Relaxed structures: amorphous Hf0.8Ho0.2O1.9 on GaN

The learned potential PET-MAD made the insulator by melting and quenching. DFT then relaxed each cell, the stacks only partly.

A periodic stack with two interfaces, and hydrogen caps where the channel is cut (Ga120H18Hf32Ho8N120O85), relaxed in r2SCAN:
383
Lattice="9.5674 5.5237 0 -9.5674 5.5237 0 0 0 47.2286" pbc="T T T"
Ga 1.578 2.783 0.006
Ga -6.4 5.487 0.014
Ga -1.591 8.311 0.013
Ga 1.561 8.271 0.026
Ga 4.75 8.27 -0.004
Ga -0.032 5.535 0.066
Ga 4.792 2.768 0.314
N 0.002 1.845 0.639
N 3.179 1.839 0.622
N -3.194 1.856 0.609
N -4.79 4.6 0.609
N -1.636 4.599 0.635
N 1.59 4.617 0.626
N 7.98 4.629 0.616
N 4.817 4.615 0.657
N 3.17 7.347 0.667
N -3.191 7.355 0.657
N -0.027 7.362 0.68
N 1.572 10.128 0.67
Ga -3.187 1.849 2.568
Ga -0.007 1.839 2.577
Ga 3.172 1.831 2.619
Ga -4.779 4.601 2.57
Ga -1.605 4.597 2.577
Ga 1.594 4.609 2.586
Ga 4.791 4.626 2.623
Ga 7.977 4.611 2.573
Ga -3.172 7.351 2.618
Ga 0.001 7.366 2.606
Ga 3.185 7.366 2.591
Ga 1.584 10.126 2.595
N 0 0 3.237
N -4.784 2.762 3.237
N -1.595 2.762 3.237
N 1.595 2.762 3.237
N 4.784 2.762 3.237
N -6.378 5.524 3.237
N -3.189 5.524 3.237
N 0 5.524 3.237
N 3.189 5.524 3.237
N 6.378 5.524 3.237
N -1.595 8.286 3.237
N 1.595 8.286 3.237
Ga 0 0 5.194
Ga -4.784 2.762 5.194
Ga -1.595 2.762 5.194
Ga 1.595 2.762 5.194
Ga 4.784 2.762 5.194
Ga -6.378 5.524 5.194
Ga -3.189 5.524 5.194
Ga 0 5.524 5.194
Ga 3.189 5.524 5.194
Ga 6.378 5.524 5.194
Ga -1.595 8.286 5.194
Ga 1.595 8.286 5.194
N -3.189 1.841 5.835
N 0 1.841 5.835
N 3.189 1.841 5.835
N -7.973 4.603 5.835
N -4.784 4.603 5.835
N -1.595 4.603 5.835
N 1.595 4.603 5.835
N 4.784 4.603 5.835
N 7.973 4.603 5.835
N -3.189 7.365 5.835
N 0 7.365 5.835
N 3.189 7.365 5.835
Ga -3.189 1.841 7.792
Ga 0 1.841 7.792
Ga 3.189 1.841 7.792
Ga -7.973 4.603 7.792
Ga -4.784 4.603 7.792
Ga -1.595 4.603 7.792
Ga 1.595 4.603 7.792
Ga 4.784 4.603 7.792
Ga 7.973 4.603 7.792
Ga -3.189 7.365 7.792
Ga 0 7.365 7.792
Ga 3.189 7.365 7.792
N 0 0 8.432
N -4.784 2.762 8.432
N -1.595 2.762 8.432
N 1.595 2.762 8.432
N 4.784 2.762 8.432
N -6.378 5.524 8.432
N -3.189 5.524 8.432
N 0 5.524 8.432
N 3.189 5.524 8.432
N 6.378 5.524 8.432
N -1.595 8.286 8.432
N 1.595 8.286 8.432
Ga 0 0 10.389
Ga -4.784 2.762 10.389
Ga -1.595 2.762 10.389
Ga 1.595 2.762 10.389
Ga 4.784 2.762 10.389
Ga -6.378 5.524 10.389
Ga -3.189 5.524 10.389
Ga 0 5.524 10.389
Ga 3.189 5.524 10.389
Ga 6.378 5.524 10.389
Ga -1.595 8.286 10.389
Ga 1.595 8.286 10.389
N -3.189 1.841 11.029
N 0 1.841 11.029
N 3.189 1.841 11.029
N -7.973 4.603 11.029
N -4.784 4.603 11.029
N -1.595 4.603 11.029
N 1.595 4.603 11.029
N 4.784 4.603 11.029
N 7.973 4.603 11.029
N -3.189 7.365 11.029
N 0 7.365 11.029
N 3.189 7.365 11.029
H -3.189 1.841 12.049
H 0 1.841 12.049
H 3.189 1.841 12.049
H -7.973 4.603 12.049
H -1.595 4.603 12.049
H 4.784 4.603 12.049
H -3.189 7.365 12.049
H 0 7.365 12.049
H 3.189 7.365 12.049
H -3.189 1.841 16.009
H 0 1.841 16.009
H 3.189 1.841 16.009
H -7.973 4.603 16.009
H -1.595 4.603 16.009
H 4.784 4.603 16.009
H -3.189 7.365 16.009
H 0 7.365 16.009
H 3.189 7.365 16.009
N -3.189 1.841 17.029
N 0 1.841 17.029
N 3.189 1.841 17.029
N -7.973 4.603 17.029
N -4.784 4.603 17.029
N -1.595 4.603 17.029
N 1.595 4.603 17.029
N 4.784 4.603 17.029
N 7.973 4.603 17.029
N -3.189 7.365 17.029
N 0 7.365 17.029
N 3.189 7.365 17.029
Ga 0 0 17.669
Ga -4.784 2.762 17.669
Ga -1.595 2.762 17.669
Ga 1.595 2.762 17.669
Ga 4.784 2.762 17.669
Ga -6.378 5.524 17.669
Ga -3.189 5.524 17.669
Ga 0 5.524 17.669
Ga 3.189 5.524 17.669
Ga 6.378 5.524 17.669
Ga -1.595 8.286 17.669
Ga 1.595 8.286 17.669
N 0 0 19.626
N -4.784 2.762 19.626
N -1.595 2.762 19.626
N 1.595 2.762 19.626
N 4.784 2.762 19.626
N -6.378 5.524 19.626
N -3.189 5.524 19.626
N 0 5.524 19.626
N 3.189 5.524 19.626
N 6.378 5.524 19.626
N -1.595 8.286 19.626
N 1.595 8.286 19.626
Ga -3.189 1.841 20.266
Ga 0 1.841 20.266
Ga 3.189 1.841 20.266
Ga -7.973 4.603 20.266
Ga -4.784 4.603 20.266
Ga -1.595 4.603 20.266
Ga 1.595 4.603 20.266
Ga 4.784 4.603 20.266
Ga 7.973 4.603 20.266
Ga -3.189 7.365 20.266
Ga 0 7.365 20.266
Ga 3.189 7.365 20.266
N -3.189 1.841 22.223
N 0 1.841 22.223
N 3.189 1.841 22.223
N -7.973 4.603 22.223
N -4.784 4.603 22.223
N -1.595 4.603 22.223
N 1.595 4.603 22.223
N 4.784 4.603 22.223
N 7.973 4.603 22.223
N -3.189 7.365 22.223
N 0 7.365 22.223
N 3.189 7.365 22.223
Ga 0 0 22.863
Ga -4.784 2.762 22.863
Ga -1.595 2.762 22.863
Ga 1.595 2.762 22.863
Ga 4.784 2.762 22.863
Ga -6.378 5.524 22.863
Ga -3.189 5.524 22.863
Ga 0 5.524 22.863
Ga 3.189 5.524 22.863
Ga 6.378 5.524 22.863
Ga -1.595 8.286 22.863
Ga 1.595 8.286 22.863
N 0 0 24.82
N -4.784 2.762 24.82
N -1.595 2.762 24.82
N 1.595 2.762 24.82
N 4.784 2.762 24.82
N -6.378 5.524 24.82
N -3.189 5.524 24.82
N 0 5.524 24.82
N 3.189 5.524 24.82
N 6.378 5.524 24.82
N -1.595 8.286 24.82
N 1.595 8.286 24.82
Ga -7.972 4.624 25.445
Ga 1.597 4.599 25.449
Ga -0.006 7.366 25.429
Ga 3.2 7.371 25.435
Ga -0.001 1.847 25.507
Ga -4.794 4.598 25.494
Ga -1.594 4.591 25.484
Ga 4.785 4.603 25.494
Ga 7.98 4.607 25.465
Ga -6.375 7.363 25.484
Ga -3.189 7.362 25.477
Ga 6.375 7.361 25.484
N -0.006 7.372 27.349
N 1.601 4.61 27.378
N -7.969 4.669 27.365
N -3.172 7.341 27.435
N 6.362 7.329 27.434
N -6.356 7.369 27.423
N 3.209 7.402 27.355
N -1.562 10.13 27.404
N 0.002 1.864 27.489
N -4.801 4.585 27.462
N -1.58 4.559 27.46
N 4.778 4.609 27.48
Ga 1.599 8.341 27.887
Ga -3.188 5.477 28.046
Ga 0.023 5.545 27.979
Ga 3.155 5.591 28
Ga -1.566 8.291 28.029
Ga -1.64 2.7 28.141
Ga 1.633 2.793 28.093
Ga -9.544 5.53 28.085
Ga -6.398 5.542 28.121
Ga 6.417 5.481 28.087
Ga -4.767 8.264 28.094
Ga 4.777 8.26 28.113
O 1.549 8.428 29.671
O 0.085 5.695 29.834
O 2.898 5.815 29.822
O 1.874 2.878 29.908
O -3.138 5.383 29.912
O 6.688 5.441 29.937
O -1.662 8.392 29.877
O 0.034 0.021 29.958
O -1.945 2.612 30.01
O -6.487 5.574 29.961
O 4.866 8.148 29.981
O -4.623 8.262 29.951
Hf 1.438 6.911 30.804
Hf -3.103 7.168 30.942
Ho 3.45 4.041 30.983
Ho -1.164 4.409 31.022
Hf 6.194 7.051 31.095
Hf -1.183 10.004 31.129
Ho 1.597 1.163 31.265
Ho -5.256 4.425 31.285
O 0.066 8.454 32.036
O 4.795 5.559 32.11
O -1.637 6.202 32.084
O 2.795 8.124 32.057
O 0.016 3.036 32.192
O -4.384 6.282 32.168
O 1.887 5.363 32.273
O -2.746 8.748 32.282
O 7.427 5.942 32.383
O 2.777 2.648 32.688
O -9.295 5.405 32.676
O -3.722 2.748 32.845
O -6.68 5.251 32.776
Hf 1.545 9.315 33.163
Hf 1.231 3.78 33.502
Hf 6.149 4.718 33.502
Ho 3.332 6.61 33.517
Ho -1.276 7.513 33.743
Ho -5.292 6.872 33.974
O 1.296 7.549 34.378
O -1.652 9.793 34.429
O 4.835 3.488 34.471
Hf -0.419 0.349 34.583
O -0.068 5 34.617
O 5.167 6.097 34.794
O 0.619 2.296 34.911
Hf -3.705 2.577 34.908
O 2.44 5.035 34.914
O -3.123 6.773 34.855
O 3.866 8.524 34.883
O 1.199 10.24 35.025
O -1.867 1.664 35.33
O -2.61 4.163 35.711
O -5.625 5.734 35.909
Hf -0.704 3.438 36.031
Hf 4.039 4.473 36.036
Hf 1.015 6.315 36.023
O -0.849 7.434 36.015
Hf -6.801 4.111 36.179
Hf -2.399 6.077 36.508
O 8.691 5.181 36.766
O 3.467 2.796 36.875
O -0.437 5.209 37.072
O 2.898 6.033 37.13
O 5.82 7.545 37.169
O 1.268 8.268 37.193
O 5.441 4.993 37.437
Hf -0.653 8.898 37.491
Hf 7.496 6.547 37.649
O -0.82 2.456 37.751
O -7.364 5.364 37.801
Hf -5.773 6.615 37.784
O 3.673 8.817 37.815
O -3.796 5.879 38.008
O -2.442 8.121 38.061
Hf 4.246 6.916 38.272
Hf 5.698 3.955 39.157
Hf 2.137 9.258 39.18
O -4.951 7.785 39.35
O 0.088 9.231 39.38
O 7.202 5.605 39.451
Hf -3.031 6.69 39.811
O 3.233 7.687 39.941
O 4.661 5.584 39.95
O -1.317 5.859 40.024
O -6.696 5.182 40.266
O 1.663 5.151 40.543
O -2.716 8.589 40.612
O -3.253 2.586 40.713
O -3.893 5.586 41.254
Hf 6.377 6.222 41.333
Hf 2.933 6.311 41.397
Hf 0.025 5.78 41.525
O 1.037 7.52 41.451
Ho -0.723 8.996 41.498
Hf -5.865 5.645 41.955
Hf -3.198 3.814 42.253
O 7.91 5.346 42.408
O 4.77 5.556 42.412
O -1.264 7.218 42.623
O -1.429 4.544 42.926
O -7.579 4.844 43.006
O -6.377 7.216 42.966
O -4.979 4.197 43.061
O 1.19 5.024 43.06
O -3.1 1.933 43.182
O 3.18 7.355 43.212
O 0.134 1.95 43.294
Hf -1.484 0.965 44.19
Hf 1.787 1.049 44.194
Hf 0.192 3.827 44.192
Hf 4.686 6.388 44.29
Hf 2.904 9.021 44.301
Hf -1.634 6.574 44.472
O 0.022 0.173 45.321
O -1.39 2.726 45.335
O -3.19 5.736 45.313
O 6.474 5.773 45.327
O 1.589 2.785 45.38
O 3.563 5.346 45.446
O -6.594 5.412 45.421
O -0.236 5.459 45.443
O -1.638 8.22 45.44
O 4.51 8.162 45.392
O 1.537 8.324 45.463
Ga -3.218 5.519 47.128
Ga -1.592 2.773 47.174
Ga -9.548 5.525 47.18
Ga 3.191 5.524 47.203
Ga 6.401 5.542 47.185

A periodic stack with two interfaces, and hydrogen caps where the channel is cut (Ga120H18Hf32Ho8N120O85), relaxed in r2SCAN:
383
Lattice="9.5674 5.5237 0 -9.5674 5.5237 0 0 0 47.2303" pbc="T T T"
Ga -1.583 8.343 0.015
Ga -0.051 5.625 0.083
Ga 3.166 5.578 0.308
Ga 6.402 5.573 0.289
N -3.169 1.908 0.576
N 3.196 1.896 0.585
N -7.973 4.62 0.621
N -4.795 4.638 0.621
N 4.782 4.638 0.62
N -3.165 7.391 0.645
N 3.2 7.424 0.607
N 0.007 1.905 0.652
N -1.622 4.66 0.664
N 1.571 4.668 0.667
N 7.994 4.681 0.657
N 0.012 7.435 0.709
Ga -0.002 1.846 2.576
Ga 3.188 1.84 2.55
Ga -3.184 1.877 2.592
Ga -7.97 4.606 2.556
Ga -4.787 4.619 2.56
Ga -1.607 4.613 2.591
Ga 1.572 4.597 2.633
Ga 4.785 4.586 2.648
Ga -3.18 7.357 2.577
Ga 0.007 7.378 2.611
Ga 3.186 7.402 2.599
Ga -1.567 10.128 2.617
N 0 0 3.237
N -4.784 2.762 3.237
N -1.595 2.762 3.237
N 1.595 2.762 3.237
N 4.784 2.762 3.237
N -6.378 5.524 3.237
N -3.189 5.524 3.237
N 0 5.524 3.237
N 3.189 5.524 3.237
N 6.378 5.524 3.237
N -1.595 8.286 3.237
N 1.595 8.286 3.237
Ga 0 0 5.194
Ga -4.784 2.762 5.194
Ga -1.595 2.762 5.194
Ga 1.595 2.762 5.194
Ga 4.784 2.762 5.194
Ga -6.378 5.524 5.194
Ga -3.189 5.524 5.194
Ga 0 5.524 5.194
Ga 3.189 5.524 5.194
Ga 6.378 5.524 5.194
Ga -1.595 8.286 5.194
Ga 1.595 8.286 5.194
N -3.189 1.841 5.835
N 0 1.841 5.835
N 3.189 1.841 5.835
N -7.973 4.603 5.835
N -4.784 4.603 5.835
N -1.595 4.603 5.835
N 1.595 4.603 5.835
N 4.784 4.603 5.835
N 7.973 4.603 5.835
N -3.189 7.365 5.835
N 0 7.365 5.835
N 3.189 7.365 5.835
Ga -3.189 1.841 7.792
Ga 0 1.841 7.792
Ga 3.189 1.841 7.792
Ga -7.973 4.603 7.792
Ga -4.784 4.603 7.792
Ga -1.595 4.603 7.792
Ga 1.595 4.603 7.792
Ga 4.784 4.603 7.792
Ga 7.973 4.603 7.792
Ga -3.189 7.365 7.792
Ga 0 7.365 7.792
Ga 3.189 7.365 7.792
N 0 0 8.432
N -4.784 2.762 8.432
N -1.595 2.762 8.432
N 1.595 2.762 8.432
N 4.784 2.762 8.432
N -6.378 5.524 8.432
N -3.189 5.524 8.432
N 0 5.524 8.432
N 3.189 5.524 8.432
N 6.378 5.524 8.432
N -1.595 8.286 8.432
N 1.595 8.286 8.432
Ga 0 0 10.389
Ga -4.784 2.762 10.389
Ga -1.595 2.762 10.389
Ga 1.595 2.762 10.389
Ga 4.784 2.762 10.389
Ga -6.378 5.524 10.389
Ga -3.189 5.524 10.389
Ga 0 5.524 10.389
Ga 3.189 5.524 10.389
Ga 6.378 5.524 10.389
Ga -1.595 8.286 10.389
Ga 1.595 8.286 10.389
N -3.189 1.841 11.029
N 0 1.841 11.029
N 3.189 1.841 11.029
N -7.973 4.603 11.029
N -4.784 4.603 11.029
N -1.595 4.603 11.029
N 1.595 4.603 11.029
N 4.784 4.603 11.029
N 7.973 4.603 11.029
N -3.189 7.365 11.029
N 0 7.365 11.029
N 3.189 7.365 11.029
H -3.189 1.841 12.049
H 0 1.841 12.049
H 3.189 1.841 12.049
H -7.973 4.603 12.049
H -1.595 4.603 12.049
H 4.784 4.603 12.049
H -3.189 7.365 12.049
H 0 7.365 12.049
H 3.189 7.365 12.049
H -3.189 1.841 16.009
H 0 1.841 16.009
H 3.189 1.841 16.009
H -7.973 4.603 16.009
H -1.595 4.603 16.009
H 4.784 4.603 16.009
H -3.189 7.365 16.009
H 0 7.365 16.009
H 3.189 7.365 16.009
N -3.189 1.841 17.029
N 0 1.841 17.029
N 3.189 1.841 17.029
N -7.973 4.603 17.029
N -4.784 4.603 17.029
N -1.595 4.603 17.029
N 1.595 4.603 17.029
N 4.784 4.603 17.029
N 7.973 4.603 17.029
N -3.189 7.365 17.029
N 0 7.365 17.029
N 3.189 7.365 17.029
Ga 0 0 17.669
Ga -4.784 2.762 17.669
Ga -1.595 2.762 17.669
Ga 1.595 2.762 17.669
Ga 4.784 2.762 17.669
Ga -6.378 5.524 17.669
Ga -3.189 5.524 17.669
Ga 0 5.524 17.669
Ga 3.189 5.524 17.669
Ga 6.378 5.524 17.669
Ga -1.595 8.286 17.669
Ga 1.595 8.286 17.669
N 0 0 19.626
N -4.784 2.762 19.626
N -1.595 2.762 19.626
N 1.595 2.762 19.626
N 4.784 2.762 19.626
N -6.378 5.524 19.626
N -3.189 5.524 19.626
N 0 5.524 19.626
N 3.189 5.524 19.626
N 6.378 5.524 19.626
N -1.595 8.286 19.626
N 1.595 8.286 19.626
Ga -3.189 1.841 20.266
Ga 0 1.841 20.266
Ga 3.189 1.841 20.266
Ga -7.973 4.603 20.266
Ga -4.784 4.603 20.266
Ga -1.595 4.603 20.266
Ga 1.595 4.603 20.266
Ga 4.784 4.603 20.266
Ga 7.973 4.603 20.266
Ga -3.189 7.365 20.266
Ga 0 7.365 20.266
Ga 3.189 7.365 20.266
N -3.189 1.841 22.223
N 0 1.841 22.223
N 3.189 1.841 22.223
N -7.973 4.603 22.223
N -4.784 4.603 22.223
N -1.595 4.603 22.223
N 1.595 4.603 22.223
N 4.784 4.603 22.223
N 7.973 4.603 22.223
N -3.189 7.365 22.223
N 0 7.365 22.223
N 3.189 7.365 22.223
Ga 0 0 22.863
Ga -4.784 2.762 22.863
Ga -1.595 2.762 22.863
Ga 1.595 2.762 22.863
Ga 4.784 2.762 22.863
Ga -6.378 5.524 22.863
Ga -3.189 5.524 22.863
Ga 0 5.524 22.863
Ga 3.189 5.524 22.863
Ga 6.378 5.524 22.863
Ga -1.595 8.286 22.863
Ga 1.595 8.286 22.863
N 0 0 24.82
N -4.784 2.762 24.82
N -1.595 2.762 24.82
N 1.595 2.762 24.82
N 4.784 2.762 24.82
N -6.378 5.524 24.82
N -3.189 5.524 24.82
N 0 5.524 24.82
N 3.189 5.524 24.82
N 6.378 5.524 24.82
N -1.595 8.286 24.82
N 1.595 8.286 24.82
Ga -0.002 1.834 25.431
Ga 1.581 4.603 25.448
Ga -4.779 4.598 25.476
Ga -1.593 4.602 25.47
Ga 4.793 4.597 25.485
Ga -6.372 7.364 25.452
Ga -3.188 7.36 25.495
Ga -0.003 7.364 25.549
Ga 3.184 7.366 25.476
Ga 6.38 7.359 25.461
Ga -1.601 10.115 25.472
Ga 1.595 10.113 25.465
N -0.004 1.771 27.35
N -4.785 4.555 27.43
N -1.594 4.556 27.413
N 1.553 4.563 27.368
N -6.37 7.329 27.38
N -3.199 7.305 27.44
N 3.184 7.315 27.42
N 6.395 7.331 27.394
N -1.609 10.073 27.403
N 1.595 10.058 27.413
N 4.805 4.566 27.459
N -0.01 7.333 27.584
Ga -1.564 2.702 27.993
Ga 1.58 2.698 27.968
Ga 3.156 5.445 27.962
Ga -6.39 5.492 28.001
Ga -0.011 10.986 27.964
Ga -0.017 5.443 28.146
Ga -3.18 5.463 28.063
Ga 6.411 5.516 28.081
Ga -4.798 8.226 28.091
Ga 4.806 8.231 28.06
Ga 1.637 8.242 28.171
Ga -1.655 8.267 28.209
O 1.501 2.7 29.752
O 2.907 5.357 29.808
O -6.468 5.489 29.843
O 0.005 10.911 29.826
O -1.477 2.578 29.851
O -3.141 5.255 29.931
O 6.627 5.54 29.94
O 4.817 7.927 29.852
O -4.83 8.161 29.944
O -0.142 5.045 29.979
O -2.089 8.441 29.966
O 1.983 8.375 30.051
Hf 3.518 6.974 30.908
Hf 6.07 3.787 31.037
Hf 1.639 4.127 31.003
Hf -1.747 4.222 31.034
Hf -7.985 4.738 30.97
Hf -1.381 0.824 31.111
Ho -4.809 6.199 31.138
O 4.664 5.385 32.039
O -2.309 2.389 32.149
O 0.42 0.668 32.206
O 7.624 4.665 32.214
O 2.086 6.004 32.195
O 2.425 2.826 32.3
O -0.111 4.311 32.403
O -6.568 5.311 32.446
O -3.82 7.742 32.393
O -3.236 4.95 32.598
O 1.003 9.027 32.575
O 3.942 7.991 32.686
O -0.989 7.056 33.321
Hf -3.698 3.059 33.424
Hf 1.945 1.365 33.506
Hf 0.641 5.77 33.558
Hf -0.839 9.223 33.614
Hf 3.809 5.737 33.861
Hf 2.53 8.997 33.939
Hf -2.94 6.852 33.965
O 2.127 4.567 34.439
O 5.419 6.9 34.742
O 2.252 7.089 34.673
O -5.883 7.183 34.674
O -2.468 8.646 34.731
O 8.599 5.304 34.838
O -2.421 3.238 34.932
O -5.152 3.85 34.889
O -7.436 5.184 34.923
O 4.621 4.476 35.176
O 0.552 8.799 35.208
O 0.982 1.967 35.301
O -0.057 5.609 35.484
O -3.582 5.874 35.539
Ho 6.609 5.041 35.81
Ho -0.493 3.458 35.915
Ho 3.013 3.298 35.967
Hf -5.517 5.724 36.082
Hf 0.497 10.731 36.329
Hf -3.813 2.91 36.459
Hf 0.823 7.205 36.459
O -5.173 7.392 37.334
O -2.168 3.498 37.44
O -7.315 5.419 37.424
O 8.517 6.002 37.432
O -5.147 4.05 37.481
O 5.673 6.613 37.491
O 2.534 7.244 37.512
O 0.482 9.023 37.678
O 0.717 3.818 37.776
O -2.739 9.371 37.817
O -0.534 6.574 37.883
O 3.425 4.309 37.966
Hf 2.589 9.242 38.537
Hf 3.988 6.19 38.648
Hf -4.362 8.506 38.772
Ho -1.219 4.693 38.891
Hf 7.295 5.667 39.008
Hf -0.92 8.075 39.16
Hf 1.903 3.793 39.376
O 5.372 5.001 39.63
O 3.972 7.958 39.581
O -2.86 7.405 39.682
O 3.389 2.585 40.011
O 1.101 8.351 40.031
O 2.357 5.606 40.093
O -1.1 9.903 40.096
O -2.429 1.754 40.187
O -7.052 4.923 40.221
O 0.109 3.681 40.388
O -2.726 4.446 40.568
O -0.602 6.592 40.639
O 0.084 0.916 41.108
Ho -4.25 2.877 41.215
Hf 0.752 10.114 41.225
Ho -6.138 6.532 41.475
Hf 1.564 6.915 41.495
Hf -1.026 2.455 41.563
Hf -2.307 6.125 41.61
O -4.117 6.845 41.982
O 3.212 7.722 42.253
O 0.559 8.536 42.64
O -2.786 2.221 42.78
O -7.659 5.33 42.821
O -4.615 4.361 42.955
O -1.56 4.515 42.988
O 0.409 2.523 43.126
O 0.868 5.84 43.102
O -2.083 7.122 43.433
O -6.107 7.413 43.461
Ho 3.008 9.15 43.938
Hf -4.176 6.981 44.093
Hf -3.157 3.601 44.183
Hf 0.102 4.244 44.164
Hf 1.656 1.284 44.28
Hf -0.221 7.542 44.273
O -4.721 2.836 45.303
O -3.427 5.494 45.32
O -6.432 5.577 45.322
O 1.602 8.132 45.321
O 0.31 0.406 45.415
O 1.498 3.134 45.4
O -1.487 3.244 45.375
O -4.347 8.382 45.413
O -0.142 5.805 45.5
O -1.2 8.623 45.53
Ga 0.036 0.059 47.146
Ga -4.785 2.826 47.136
Ga -6.393 5.545 47.148
Ga 1.551 8.325 47.143
Ga -1.525 2.85 47.177
Ga 1.585 2.83 47.21
Ga -3.206 5.561 47.168
Ga -4.743 8.291 47.164
